Relaxed structures: amorphous SiO2/HfO2 with an oxide layer of 50% Ag and 50% Ta

Each slab has the added oxide between SiO2 below and HfO2 above. Learned potentials melted, quenched and relaxed it. DFT then relaxed only its middle, for up to 12 steps.

A slab (Ag4Hf24O108Si24Ta4), relaxed in r2SCAN:
164
Lattice="10.5 0 0 0 10.5 0 0 0 29" pbc="T T F"
O 3.835 1.949 5.263
O 5.42 7.312 5.262
O 4.566 9.791 5.345
O 7.179 9.641 5.423
O 4.214 4.76 5.51
O 2.009 0.063 5.696
O 2.869 7.014 5.801
O 0.617 8.298 5.753
Si 5.799 8.831 5.828
O 9.753 10.49 5.755
Si 3.579 0.453 5.906
O 0.619 5.64 5.889
Si 4.319 6.324 6.005
O 7.817 1.751 6.112
Si 3.627 3.347 6.109
Si 8.202 0.136 6.235
O 2.006 3.444 6.287
Si 1.352 7.005 6.349
Si 0.658 9.84 6.251
O 9.778 3.491 6.397
Si 0.667 4.243 6.719
Si 8.435 2.931 7.097
O 5.976 8.555 7.421
O 3.978 0.544 7.484
O 4.425 3.103 7.505
O 7.401 4.099 7.62
O 4.625 6.351 7.608
O 8.092 10.269 7.83
O 0.725 9.852 7.86
O 1.272 7.04 7.983
Si 4.677 1.736 8.343
O 0.771 4.534 8.318
Si 5.634 7.336 8.434
O 8.822 2.155 8.464
O 9.322 5.993 8.633
O 6.238 1.427 8.667
Si 7.903 5.197 8.796
Si 7.788 0.97 8.878
Si 0.427 5.981 8.93
O 6.863 6.361 8.884
Si 1.035 0.035 9.312
O 1.348 1.689 9.403
O 4.021 1.903 9.791
O 4.846 7.66 9.78
O 2.459 10.233 10.117
O 7.872 4.456 10.235
O 10.317 10.287 10.322
O 7.704 0.526 10.405
Si 2.662 1.381 10.447
O 0.793 5.845 10.492
Ag 10.266 3.143 10.576
O 5.295 5.158 10.836
Si 4.634 6.677 11.096
Si 6.661 4.365 11.384
O 3.003 6.859 11.354
O 6.707 2.732 11.603
Si 7.562 1.367 11.795
Si 10.115 0.076 11.948
O 2.559 1.934 11.914
Si 1.573 6.267 11.902
O 9.192 1.479 12.112
O 5.387 7.524 12.224
Ag 3.658 9.242 12.39
O 9.265 9.292 12.399
O 0.494 7.266 12.585
O 7.098 5.057 12.736
O 0.969 0.22 12.763
O 6.852 0.48 12.92
O 1.99 5.07 12.902
Si 9.675 8.003 13.306
O 8.305 7.156 13.431
O 4.58 5.46 13.548
Ta 6.342 6.57 13.782
Ta 2.135 1.48 13.898
O 4.119 0.355 13.967
Si 3.217 4.734 14.015
O 3.256 3.116 14.243
O 0.658 2.474 14.384
Ta 5.878 10.34 14.416
O 6.046 8.517 14.462
O 10.153 8.481 14.746
Ag 8.95 5.608 14.922
O 1.824 0.259 15.305
O 2.863 5.455 15.439
O 6.386 6 15.461
O 6.724 0.519 15.886
O 0.417 4.939 15.867
O 9.667 0.767 16.179
Hf 10.308 2.924 16.199
O 8.506 3.806 16.19
Ag 5.749 3.961 16.185
Hf 0.39 9.615 16.171
Si 1.595 5.916 16.332
O 1.655 7.558 16.413
Hf 8.111 0.581 17.567
O 9.331 9.081 17.578
O 1.24 2.894 17.75
O 4.28 4.951 17.804
O 9.364 5.952 17.938
O 6.804 2.348 17.988
O 9.292 2.383 17.975
O 1.784 5.665 17.992
O 1.294 9.555 18.006
O 6.854 5.855 18.112
O 6.917 9.317 18.102
Hf 8.074 4.141 18.218
O 3.961 9.514 18.214
Hf 2.643 8.055 18.255
O 3.83 2.226 18.354
Hf 8.056 7.552 18.386
Ta 2.926 3.852 18.573
O 9.175 0.495 19.431
O 4.167 7.344 19.425
Hf 0.11 2.293 19.513
Hf 5.461 2.382 19.511
Hf 5.333 5.731 19.482
Hf 0.12 5.855 19.502
Hf 5.436 9.207 19.451
Hf 10.471 9.476 19.542
O 9.464 4.144 19.726
O 9.404 7.632 19.839
O 6.677 4.046 19.941
O 1.438 7.646 19.878
O 6.148 0.568 19.993
O 1.47 4.049 19.997
O 6.661 7.538 19.986
O 1.21 0.651 20.053
O 4.078 4.088 20.102
O 0.189 9.337 21.647
O 5.439 9.332 21.644
O 0.192 2.328 21.653
O 5.437 2.344 21.651
O 0.195 5.831 21.654
O 5.44 5.834 21.652
O 7.965 2.338 21.846
O 2.719 5.835 21.847
O 7.971 5.832 21.841
O 2.716 9.337 21.84
O 2.716 2.338 21.851
O 7.962 9.333 21.851
Hf 1.6 0.586 22.133
Hf 6.853 0.586 22.133
Hf 1.603 4.086 22.139
Hf 6.849 4.086 22.136
Hf 1.603 7.586 22.131
Hf 6.852 7.581 22.133
Hf 4.187 2.337 23.237
Hf 9.437 2.333 23.235
Hf 4.188 5.837 23.237
Hf 9.436 5.832 23.234
Hf 4.186 9.335 23.228
Hf 9.439 9.333 23.232
O 0.23 0.581 23.607
O 5.479 0.588 23.6
O 0.23 4.081 23.609
O 5.481 4.089 23.611
O 0.23 7.588 23.601
O 5.48 7.586 23.604
O 3.039 0.584 23.659
O 8.29 0.587 23.66
O 3.039 4.089 23.668
O 8.289 4.086 23.663
O 3.04 7.59 23.658
O 8.29 7.579 23.66

A slab (Ag4Hf24O108Si24Ta4), relaxed in r2SCAN:
164
Lattice="10.5 0 0 0 10.5 0 0 0 29" pbc="T T F"
O 3.696 0.195 5.101
O 1.957 2.213 5.138
O 0.95 10.071 5.187
O 6.264 9.827 5.301
O 7.103 7.134 5.474
O 8.821 9.131 5.484
Si 2.177 0.62 5.561
O 6.562 4.452 5.569
O 9.173 5.46 5.564
O 1.336 4.87 5.654
O 0.394 7.495 5.815
O 3.919 3.954 5.913
Si 7.304 8.705 5.929
Si 5.102 0.3 5.957
Si 2.313 3.588 6.005
Si 7.601 5.665 6.011
Si 10.387 9.056 5.971
O 5.554 1.892 6.077
Si 0.138 5.901 6.165
Si 5.445 3.518 6.371
O 2.238 0.575 7.169
O 4.855 10.169 7.441
O 6.982 8.707 7.542
O 10.259 9.547 7.514
O 2.057 3.175 7.552
O 7.612 5.646 7.633
O 0.058 5.784 7.78
O 5.776 3.847 7.961
Si 1.889 1.726 8.236
O 4.657 7.613 8.346
Si 5.565 8.991 8.307
O 0.335 1.472 8.633
Si 6.919 4.729 8.765
Si 10.296 10.442 8.843
O 8.675 0.45 9.08
O 2.069 7.217 9.064
Si 0.853 6.091 9.186
O 7.894 3.291 9.26
O 2.918 1.458 9.397
Si 3.637 7.201 9.596
O 5.847 9.71 9.724
O 1.513 4.764 9.865
O 3.948 5.642 9.864
Si 8.242 1.843 9.965
O 6.508 5.348 10.146
O 10.216 6.622 10.191
O 0.371 10.069 10.293
Ag 8.039 8.866 10.403
O 6.942 1.283 10.835
Si 2.888 4.82 10.769
Si 5.733 0.217 11.044
Si 3.069 1.817 10.951
O 9.555 1.927 10.963
O 3.912 8.077 10.954
O 3.44 3.356 11.076
Si 0.185 0.83 11.413
O 4.362 0.989 11.372
O 1.651 1.483 11.67
Si 6.801 5.795 11.696
O 6.298 7.325 11.662
O 8.394 5.705 11.816
Si 9.758 6.552 11.759
O 9.435 8.137 12.02
O 2.697 5.605 12.136
Si 5.008 8.169 12.236
O 5.729 9.654 12.246
O 10.173 0.111 12.724
O 0.24 5.932 12.82
O 6.093 5.01 12.907
Si 9.591 9.191 13.282
O 4.554 7.786 13.705
Ta 1.758 5.132 13.785
O 8.144 9.446 13.851
O 3.02 3.706 14.04
O 0.216 8.659 14.268
Ag 5.234 2.738 14.354
O 0.588 3.784 14.485
Si 6.361 5.342 14.565
O 7.201 6.727 14.601
O 2.92 0.743 14.824
Ag 9.076 3.788 14.968
O 2.135 6.315 15.132
O 7.051 4.006 15.155
O 5.946 10.415 15.2
O 4.963 5.551 15.349
Hf 7.037 8.602 15.264
Hf 2.01 2.502 15.363
Hf 1.226 9.875 15.445
O 0.519 1.206 15.57
O 3.118 9.052 15.609
Hf 3.877 7.166 15.741
Ta 4.333 0.041 16.065
O 4.318 2.011 16.431
O 5.438 8.254 16.565
O 8.41 8.497 16.647
O 1.772 3.465 17.081
O 0.869 9.109 17.143
Ag 8.425 2.961 17.741
O 3.29 7.371 17.875
O 4.201 10.229 17.963
O 10.117 6.704 18.236
O 6.694 1.452 18.268
Hf 5.047 2.494 18.32
O 6.881 6.712 18.282
O 10.372 1.634 18.429
Ta 8.49 7.862 18.401
Hf 1.426 7.895 18.606
Ta 1.363 2.73 18.747
O 3.116 1.958 18.771
Hf 5.162 8.092 18.752
O 5.556 4.238 18.887
O 7.019 9.13 18.931
O 9.635 9.094 19.286
O 8.487 4.415 19.537
O 1.015 4.201 19.744
O 1.727 9.578 19.678
Hf 6.67 0.316 19.941
Hf 6.745 5.457 19.894
Hf 3.318 0.244 19.954
Hf 10.291 0.296 19.975
Hf 10.099 5.576 19.996
O 4.875 9.49 20.23
O 5.047 1.594 20.313
O 5.211 6.825 20.299
O 8.482 1.113 20.414
O 1.186 6.918 20.357
O 8.437 6.882 20.37
O 1.448 1.503 20.459
O 3.209 0.343 22.059
O 6.714 0.344 22.059
O 10.213 0.343 22.06
O 3.217 5.594 22.059
O 6.718 5.593 22.056
O 10.214 5.593 22.058
O 3.218 2.871 22.259
O 6.72 2.872 22.256
O 10.217 2.871 22.258
O 3.217 8.122 22.254
O 6.715 8.121 22.251
O 10.217 8.121 22.254
Hf 1.466 1.759 22.545
Hf 4.969 1.761 22.544
Hf 8.467 1.759 22.546
Hf 1.467 7.01 22.541
Hf 4.966 7.01 22.539
Hf 8.466 7.009 22.538
Hf 3.218 4.345 23.646
Hf 6.72 4.348 23.644
Hf 10.217 4.345 23.646
Hf 3.215 9.597 23.644
Hf 6.715 9.594 23.643
Hf 10.215 9.596 23.644
O 1.464 0.391 24.018
O 4.963 0.392 24.016
O 8.465 0.392 24.02
O 1.468 5.641 24.014
O 4.969 5.642 24.013
O 8.466 5.644 24.017
O 1.466 3.199 24.073
O 4.97 3.201 24.07
O 8.468 3.202 24.07
O 4.966 8.45 24.067
O 1.466 8.45 24.066
O 8.464 8.451 24.063

A slab (Ag4Hf24O108Si24Ta4), relaxed in r2SCAN:
164
Lattice="10.5 0 0 0 10.5 0 0 0 29" pbc="T T F"
O 8.274 3.358 5.149
O 6.327 1.685 5.231
O 5.627 4.313 5.465
O 10.084 5.055 5.559
O 4.597 10.316 5.591
O 1.891 0.118 5.689
Si 6.782 3.162 5.721
O 0.167 2.249 5.864
Si 9.652 3.538 6.005
O 1.067 7.062 6.011
O 9.02 7.674 6.031
O 9.786 10.264 5.99
O 7.184 9.766 6.093
Si 5.993 0.391 6.158
O 3.271 8.268 6.23
O 3.303 5.57 6.306
Si 3.222 9.884 6.311
Si 0.534 0.724 6.393
Si 10.114 6.482 6.369
Si 8.67 9.215 6.521
Si 4.653 4.762 6.73
Si 2.508 6.942 6.723
O 6.888 3.154 7.349
O 4.352 3.371 7.567
O 9.363 3.619 7.588
O 5.704 0.952 7.682
O 5.41 5.811 7.696
O 3.261 10.345 7.863
O 0.81 0.624 8.023
O 9.987 6.098 7.961
O 8.748 9.251 8.143
Si 5.638 2.513 8.155
O 2.224 7.022 8.315
Si 9.175 4.836 8.627
O 6.569 7.898 8.641
Si 2.168 0.381 8.912
O 7.698 5.417 8.891
Si 6.348 6.304 8.896
Si 7.627 8.955 9.299
O 2.581 1.759 9.668
O 5.7 2.243 9.733
Si 2.623 6.791 9.852
O 7 10.338 9.949
O 9.798 4.414 10.014
O 2.064 9.807 10.139
O 3.734 7.926 10.202
O 3.396 5.443 10.35
O 5.848 6.22 10.415
O 8.32 8.16 10.537
Si 5.876 0.836 10.59
O 1.262 6.919 10.718
O 4.554 10.408 10.729
Si 3.399 9.311 10.954
Si 2.266 2.179 11.216
O 1.484 3.582 11.175
Si 4.705 5.594 11.342
Si 10.439 3.974 11.403
O 5.293 4.17 11.774
O 9.207 10.197 11.819
O 1.28 1.109 11.916
O 9.577 2.728 11.967
Si 8.795 8.64 11.994
O 6.094 1.554 12.055
O 3.581 2.271 12.127
Si 0.685 6.68 12.211
O 10.476 5.247 12.392
Si 5.067 2.763 12.519
O 10.067 7.794 12.527
O 3.24 8.921 12.533
O 4.388 6.505 12.664
Ta 10.061 1.054 12.773
O 7.715 8.415 13.185
O 1.864 6.793 13.299
Si 3.327 7.512 13.402
O 8.204 5.485 14.026
O 5.185 3.108 14.085
O 8.808 1.244 14.215
O 0.438 10.426 14.232
O 0.607 2.645 14.376
Ta 8.133 7.152 14.619
Ag 8.256 3.474 14.761
O 3.573 7.779 14.977
Ag 0.963 4.583 15.353
Ag 1.939 9.395 15.486
Ta 0.123 1.322 15.552
O 9.631 7.515 15.661
Ag 7.855 10.493 15.692
Ta 4.949 3.529 15.945
O 6.755 7.111 15.854
O 3.524 2.415 16.202
O 4.434 5.317 16.263
O 6.629 2.75 16.374
O 1.46 6.275 16.6
O 9.292 2.03 16.681
O 1.373 1.357 16.904
Hf 3.304 6.968 16.936
Hf 0.033 7.591 17.485
O 7.483 9.475 17.489
O 1.952 8.446 17.727
Hf 6.736 7.644 17.775
O 10.174 9.636 17.756
O 4.797 8.237 17.876
O 1.427 3.68 17.98
O 4.908 3.33 18.074
O 8.597 3.956 18.148
Hf 2.931 2.212 18.156
Hf 7.016 2.382 18.356
Hf 10.258 2.447 18.437
O 8.645 7.19 18.37
O 3.372 0.34 18.575
O 3.361 5.895 18.839
O 5.977 0.851 18.934
O 6.54 5.952 19.01
O 8.665 1.278 19.108
O 0.136 6.168 19.089
Hf 8.611 9.779 19.209
Hf 1.554 9.838 19.309
O 1.129 1.306 19.356
Hf 4.915 9.73 19.38
Hf 4.991 4.763 19.497
Hf 1.629 4.951 19.5
Hf 8.673 5.352 19.462
O 6.782 8.774 19.852
O 3.216 3.487 19.95
O 6.694 3.556 19.977
O 10.286 3.79 20.012
O 10.314 8.879 20.012
O 3.197 8.823 20.054
O 1.514 4.779 21.594
O 5.015 4.783 21.595
O 8.506 4.783 21.596
O 1.513 10.028 21.589
O 5.014 10.031 21.591
O 8.505 10.032 21.59
O 1.517 2.252 21.785
O 5.018 2.255 21.79
O 8.516 2.256 21.788
O 1.516 7.502 21.787
O 5.016 7.504 21.791
O 8.515 7.505 21.788
Hf 3.267 3.368 22.076
Hf 6.766 3.373 22.079
Hf 10.267 3.368 22.076
Hf 3.268 8.617 22.073
Hf 6.766 8.622 22.076
Hf 10.267 8.616 22.072
Hf 1.517 0.78 23.172
Hf 5.017 0.782 23.176
Hf 8.515 0.783 23.175
Hf 1.516 6.031 23.177
Hf 5.017 6.032 23.18
Hf 8.515 6.033 23.18
O 3.266 4.737 23.55
O 10.265 4.737 23.547
O 3.265 9.986 23.545
O 10.264 9.987 23.542
O 3.266 1.927 23.602
O 6.767 1.929 23.603
O 10.268 1.928 23.601
O 6.764 4.739 23.558
O 3.266 7.179 23.604
O 6.768 7.181 23.605
O 10.267 7.179 23.602
O 6.764 9.988 23.552

A slab (Ag4Hf24O108Si24Ta4), relaxed in r2SCAN:
164
Lattice="10.5 0 0 0 10.5 0 0 0 30" pbc="T T F"
O 10.432 10.447 5.42
O 2.629 0.649 5.52
O 0.204 5.222 5.518
O 7.85 9.579 5.543
O 2.8 4.302 5.637
O 0.784 2.546 5.698
O 5.471 4.987 5.749
O 8.093 5.905 5.708
O 6.049 7.687 5.902
O 9.876 7.841 5.871
O 5.212 10.276 5.916
Si 1.084 0.961 6.001
Si 1.238 4.073 6.099
Si 9.383 9.387 6.112
O 4.524 2.376 6.233
Si 6.55 6.152 6.215
Si 9.622 6.257 6.218
Si 4.257 4.004 6.332
Si 6.425 9.243 6.3
Si 4.026 0.804 6.389
O 1.032 0.646 7.589
O 1.184 4.244 7.71
O 9.28 9.691 7.718
O 6.723 6.075 7.81
O 9.85 6.064 7.837
O 3.598 0.367 7.922
O 4.113 4.438 7.89
O 6.734 9.429 7.903
Si 2.177 0.593 8.711
Si 0.467 5.274 8.73
Si 8.024 10.09 8.666
O 7.815 1.216 8.757
O 1.432 6.626 8.927
O 5.628 2.714 9.036
Si 4.797 4.04 9.294
O 1.72 9.576 9.32
Si 6.432 6.555 9.366
Si 6.599 1.623 9.804
O 2.192 1.725 9.805
O 5.309 7.702 9.788
Si 1.407 8.031 9.788
O 5.775 5.167 9.957
O 0.216 4.558 10.143
O 7.857 6.902 10.098
O 8.374 9.451 10.12
O 5.85 0.329 10.226
O 3.662 3.792 10.447
O 10.436 7.907 10.539
O 2.689 7.759 10.718
Si 8.838 8.047 10.776
Si 2.892 2.496 11.027
Si 4.244 7.968 11.031
O 7.332 2.424 11.081
Si 0.822 4.481 11.649
O 4.175 9.402 11.818
O 3.878 1.605 11.908
O 1.584 3.013 11.91
O 1.945 5.565 11.978
Ag 6.545 9.706 12.01
O 4.533 6.76 12.077
O 9.634 1.6 12.325
Ag 5.916 4.331 12.256
O 8.579 8.074 12.399
Si 8.051 1.929 12.465
O 10.073 4.609 12.625
Si 3.644 0.17 12.704
O 2.036 0.194 12.934
O 7.772 5.764 13.222
O 7.293 0.823 13.314
Ta 3.226 6.056 13.341
O 7.964 3.274 13.449
Hf 0.648 1.457 13.555
Si 8.836 4.615 13.647
Si 7.863 7.339 13.686
O 4.162 4.574 13.877
O 6.371 7.933 13.867
O 4.412 0.217 14.099
O 3.812 7.594 14.471
O 1.817 5.948 14.62
O 0.89 2.985 14.732
O 10.398 0.377 15.082
O 9.376 4.801 15.149
O 8.578 7.332 15.114
Si 5.331 7.678 15.138
Ag 7.563 1.455 15.295
O 5.334 2.464 15.629
O 5.567 6.171 15.728
Hf 0.918 4.666 15.841
Hf 4.723 4.285 15.919
Hf 4.861 0.407 16.001
Ag 2.145 7.898 16.105
O 5.46 8.971 16.107
O 2.853 4.084 16.593
O 0.098 6.471 16.637
O 3.136 0.083 16.75
Ta 8.758 6.199 16.77
Ta 10.043 0.617 16.884
O 8.461 1.612 17.249
O 8.041 4.444 17.276
O 7.522 7.413 17.544
O 0.959 1.478 17.698
O 10.337 9.517 17.719
O 0.49 4.126 17.815
O 5.638 4.184 17.767
O 5.948 1.193 17.901
Ta 7.157 2.905 18.167
O 2.105 8.32 18.272
Hf 2.239 3.301 18.512
Hf 2.168 10.384 18.506
O 9.472 6.209 18.853
O 4.794 6.944 19.04
O 3.261 1.652 19.054
Hf 6.913 7.974 19.315
O 3.339 4.64 19.356
Hf 10.497 8.041 19.391
O 8.492 3.117 19.474
Hf 9.966 4.414 19.599
Hf 5.21 4.974 19.644
O 3.769 9.78 19.634
Hf 5.064 0.988 19.729
O 5.982 2.888 19.826
O 8.666 8.611 19.765
Hf 3.253 7.824 19.88
O 1.039 3.138 20.133
O 1.412 6.652 20.111
O 6.319 9.896 20.126
O 1.064 9.685 20.169
O 6.868 6.231 20.314
O 4.877 8.073 21.558
O 10.218 4.792 21.651
O 4.971 4.902 21.69
O 10.315 7.981 21.814
O 10.39 1.031 21.929
O 5.121 1.132 21.936
O 2.387 4.636 21.938
O 2.31 8.098 21.879
O 2.327 0.98 22.024
Hf 1.487 2.844 22.166
O 7.582 4.337 22.228
Hf 1.28 6.298 22.184
Hf 1.198 9.794 22.248
Hf 6.313 9.793 22.172
Hf 6.523 6.163 22.355
O 7.558 8.188 22.399
O 7.633 0.704 22.824
Hf 6.434 2.641 23.314
Hf 3.797 8.071 23.293
Hf 9.161 4.522 23.412
Hf 3.916 4.772 23.447
Hf 9.219 7.863 23.45
Hf 3.849 0.885 23.546
Hf 9.394 1.185 23.545
O 3.073 2.849 23.616
O 0.157 2.848 23.691
O 5.145 6.601 23.729
O 5.092 9.608 23.741
O 10.467 6.274 23.754
O 2.653 6.389 23.782
O 8.027 6.214 23.872
O 2.542 9.731 23.855
O 10.065 9.759 23.898
O 5.605 4.127 24.233
O 8.244 2.794 24.254
O 5.374 1.575 24.553

A slab (Ag4Hf24O108Si24Ta4), relaxed in r2SCAN:
164
Lattice="10.5 0 0 0 10.5 0 0 0 29" pbc="T T F"
O 8.019 7.15 5.04
O 6.321 9.27 5.145
O 5.318 6.712 5.291
O 4.869 4.063 5.432
O 8.17 0.663 5.495
Si 6.573 7.713 5.617
O 5.598 1.404 5.667
O 0.346 6.641 5.687
O 3.066 2.214 5.845
Si 6.651 0.181 5.932
O 2.818 5.676 5.938
Si 4.449 5.534 6.032
O 0.367 1.914 6.083
Si 9.285 6.987 6.078
Si 4.62 2.615 6.165
O 8.524 3.012 6.264
Si 9.27 1.555 6.36
O 1.88 10.378 6.41
Si 1.857 1.486 6.642
Si 1.638 6.504 6.689
O 9.398 8.479 6.73
O 8.886 5.684 6.96
O 2.342 7.92 7.008
O 6.735 7.722 7.237
Si 8.494 4.187 7.377
O 6.513 10.289 7.53
O 4.791 5.529 7.627
Si 1.972 9.331 7.643
O 9.37 0.597 7.683
O 4.869 2.918 7.766
Si 9.541 9.507 7.986
O 7.057 4.287 8.077
O 2.27 1.735 8.23
O 1.124 5.967 8.155
Si 6.81 8.898 8.347
O 9.59 3.572 8.405
Si 5.484 4.293 8.422
O 0.569 9.319 8.48
O 3.149 9.835 8.635
O 8.367 9.061 8.979
Si 3.114 0.827 9.345
O 5.848 8.609 9.553
Si 0.746 5.812 9.741
O 4.444 1.582 9.949
O 5.053 4.479 9.902
Si 9.815 3.405 10.008
O 9.692 6.313 10.14
O 0.728 4.218 10.22
O 1.967 6.606 10.482
O 9.568 1.885 10.583
O 2.373 0.415 10.796
O 8.689 4.123 10.921
Ag 0.249 10.075 11.026
O 6.864 1.553 11.217
Si 8.537 5.691 11.278
Ag 6.7 9.276 11.341
Si 5.255 1.833 11.383
Si 5.405 4.914 11.393
O 6.856 5.697 11.386
O 3.649 8.612 11.41
Si 3.05 7.084 11.614
Si 8.427 1.438 11.746
O 4.254 5.991 11.834
O 5.209 3.367 12.036
Si 3.253 10.107 11.979
O 8.722 10.378 12.023
O 4.545 0.609 12.272
Ag 9.013 8.364 12.533
O 9.05 6.288 12.675
O 2.152 7.211 12.946
O 8.648 2.321 13.079
O 2.314 9.839 13.261
Ag 0.284 5.622 13.913
O 0.368 1.891 14.424
Si 9.316 2.402 14.562
Ta 2.159 8.319 14.568
O 9.306 3.98 15.084
O 2.016 6.512 15.278
O 3.703 8.807 15.447
O 8.455 1.56 15.629
O 0.654 8.813 15.601
O 2.78 1.132 15.674
Si 1.428 2.012 15.683
O 1.817 3.613 15.696
O 5.729 0.903 16.057
O 7.365 6.499 16.197
O 6.98 3.746 16.458
Ta 8.443 4.876 16.624
O 10.256 5.981 16.643
Hf 4.053 10.441 16.615
Ta 1.831 5.198 16.736
O 0.538 1.639 16.966
Hf 7.11 1.818 17.029
O 3.581 5.361 17.262
Hf 0.065 7.915 17.288
O 8.582 8.553 17.691
O 1.764 7.039 17.923
Ta 7.01 7.368 17.854
O 5.255 8.411 17.853
O 2.67 9.881 17.976
O 9.073 3.597 18.062
O 8.512 0.788 18.411
O 1.34 4.271 18.358
O 8.27 5.95 18.407
O 5.24 0.44 18.456
O 5.625 6.141 18.581
Hf 3.655 6.998 18.573
Hf 10.232 1.942 18.704
O 6.317 3.091 18.998
O 0.18 8.941 19.056
O 1.747 1.689 19.363
Hf 8.8 9.703 19.634
O 7.118 8.385 19.733
Hf 1.894 10.146 19.74
Hf 5.371 4.694 19.901
Hf 5.316 9.349 19.877
Hf 5.281 1.712 19.958
Hf 9.03 4.737 19.959
O 3.563 8.416 20.018
O 3.906 3.158 20.133
Hf 1.894 3.618 20.103
O 3.542 5.691 20.208
O 10.361 3.178 20.311
O 10.345 0.439 20.354
O 3.743 0.411 20.498
O 6.839 0.434 20.479
O 10.472 5.851 20.461
O 7.119 5.361 20.562
O 1.801 4.437 22.069
O 5.296 4.439 22.071
O 8.806 4.441 22.071
O 1.796 9.688 22.064
O 5.306 9.69 22.065
O 8.8 9.691 22.064
O 1.805 1.717 22.252
O 5.299 1.717 22.257
O 8.802 1.716 22.257
O 1.802 6.963 22.262
O 5.301 6.965 22.259
O 8.799 6.966 22.26
Hf 0.052 0.597 22.544
Hf 3.551 0.599 22.543
Hf 7.05 0.6 22.545
Hf 0.05 5.847 22.554
Hf 3.551 5.846 22.554
Hf 7.05 5.849 22.551
Hf 1.803 3.181 23.65
Hf 1.801 8.432 23.648
Hf 5.302 8.434 23.648
Hf 8.801 8.437 23.649
Hf 5.3 3.182 23.652
Hf 8.804 3.182 23.65
O 0.055 4.475 24.028
O 3.546 4.473 24.027
O 7.051 4.476 24.022
O 0.05 9.727 24.019
O 3.548 9.723 24.011
O 7.053 9.729 24.02
O 0.054 2.032 24.07
O 3.551 2.029 24.077
O 7.05 2.035 24.073
O 0.049 7.285 24.077
O 3.553 7.283 24.08
O 7.049 7.286 24.077

A slab (Ag4Hf24O108Si24Ta4), relaxed in r2SCAN:
164
Lattice="10.5 0 0 0 10.5 0 0 0 29" pbc="T T F"
O 5.676 0.878 5.05
O 5.989 3.707 5.182
O 4.788 8.552 5.266
O 7.83 5.786 5.457
O 5.156 6.067 5.812
Si 5.959 2.256 5.932
O -0.001 6.681 5.904
O 2.629 6.923 5.944
Si 5.198 10.013 5.869
Si 6.423 5.077 5.958
Si 4.192 7.309 6.172
O 2.158 2.069 6.326
O 1.403 4.589 6.321
Si 8.938 6.659 6.312
O 8.448 8.192 6.305
O 8.978 0.225 6.54
O 3.774 10.405 6.538
O 7.445 2.252 6.555
Si 1.363 6.176 6.644
O 10.113 2.678 6.848
O 6.44 9.789 6.89
O 4.737 2.256 7.032
Si 1.163 3.161 7.008
Si 3.377 1.341 7.122
Si 8.029 9.513 7.098
Si 8.837 1.728 7.152
O 6.666 4.734 7.552
O 8.926 6.031 7.822
O 4.245 7.67 7.769
O 1.363 6.406 8.272
O 6.693 7.176 8.393
Si 7.486 5.762 8.506
O 2.813 1.052 8.619
O 1.645 3.34 8.563
O 8.263 9.516 8.708
O 8.643 1.626 8.76
Si 5.213 7.354 9.01
O 0.314 0.641 9.328
Si 1.537 1.807 9.372
Si 9.152 0.282 9.465
O 4.84 5.874 9.518
O 7.754 5.065 9.911
Si 1.214 5.962 9.869
O 10.392 5.058 10.194
O 5.225 8.376 10.263
O 2.538 5.18 10.43
Si 8.986 4.572 10.847
O 1.1 7.27 10.849
O 1.698 2.242 10.892
Si 4.076 5.419 10.865
O 8.619 0.383 10.992
O 9.001 2.973 11.03
Ag 4.165 10.377 10.975
O 4.878 4.122 11.38
O 6.586 2.066 11.71
Si 8.209 1.782 11.796
O 4.268 6.63 11.922
Si 5.399 7.819 11.874
O 6.863 7.155 12.026
O 3.91 1.859 12.068
Si 5.242 2.822 12.236
O 8.599 5.144 12.3
O 9.437 7.558 12.281
Si 2.323 2.307 12.385
Si 0.556 7.34 12.405
Si 8.195 6.64 12.794
O 5.12 9.074 12.786
O 2.336 3.772 13.081
O 0.899 5.961 13.219
O 1.027 8.633 13.235
Ag 9.994 10.199 13.232
O 1.577 1.229 13.284
O 8.769 1.586 13.283
Ag 3.082 9.118 13.412
O 5.341 3.078 13.829
Si 1.935 5.028 14.097
O 3.234 5.947 14.44
O 8.084 6.66 14.377
O 3.742 0.6 14.852
O 6.874 0.947 15.044
Ta 5.211 1.677 15.143
Hf 1.654 0.898 15.316
Hf 8.571 2.206 15.321
O 8.112 4.109 15.332
O 1.378 4.49 15.506
Ag 10.392 7.843 15.574
O 0.03 2.108 15.729
O 5.694 5.99 15.775
Ta 7.456 5.771 16.054
Ta 3.704 6.718 16.163
O 1.227 9.782 16.201
O 2.055 7.462 16.573
O 4.668 8.283 16.709
O 2.408 1.964 16.771
O 5.003 2.407 16.796
O 8.332 7.305 16.856
O 8.039 2.053 17.184
Hf 1.21 3.506 17.305
O 3.623 5.501 17.537
O 7.324 4.886 17.888
O 10.169 4.743 18.032
O 9.976 9.995 18.046
Hf 1.512 8.999 18.116
O 3.445 10.297 18.187
Hf 3.816 1.872 18.347
O 6.705 9.559 18.256
Hf 8.571 8.583 18.409
Hf 8.709 3.277 18.536
O 0.084 2.296 18.592
Ta 4.741 8.807 18.591
O 2.715 3.495 18.742
O 0.119 7.614 18.693
O 3.065 7.804 19.07
O 5.454 7.092 19.169
O 5.469 1.916 19.365
Hf 3.37 5.678 19.543
Hf 10.153 0.635 19.709
Hf 6.755 5.719 19.708
Hf 10.158 5.968 19.689
O 8.304 7.078 19.704
Hf 6.772 0.551 19.77
O 8.372 1.847 19.89
O 1.291 9.995 19.971
O 1.496 5.273 20.134
O 8.543 4.582 20.2
O 5.019 4.703 20.185
O 5.164 9.754 20.227
O 8.552 9.812 20.188
O 3.262 0.606 21.84
O 6.761 0.609 21.84
O 10.254 0.611 21.841
O 3.263 5.856 21.839
O 6.76 5.859 21.839
O 10.254 5.86 21.84
O 3.266 3.33 22.031
O 6.767 3.332 22.037
O 10.266 3.334 22.037
O 3.267 8.58 22.032
O 6.767 8.583 22.037
O 10.265 8.584 22.037
Hf 1.516 4.446 22.323
Hf 5.016 4.447 22.323
Hf 8.515 4.45 22.326
Hf 1.517 9.696 22.324
Hf 5.017 9.697 22.325
Hf 8.515 9.7 22.328
Hf 3.266 1.861 23.423
Hf 6.766 1.862 23.426
Hf 10.265 1.864 23.426
Hf 3.267 7.11 23.422
Hf 6.766 7.11 23.425
Hf 10.265 7.113 23.425
O 1.513 0.567 23.793
O 5.017 0.567 23.796
O 8.511 0.571 23.801
O 1.519 3.008 23.85
O 1.513 5.817 23.791
O 5.016 5.816 23.795
O 8.511 5.82 23.798
O 1.519 8.258 23.849
O 5.014 3.009 23.851
O 8.517 3.012 23.852
O 5.016 8.258 23.851
O 8.518 8.261 23.852
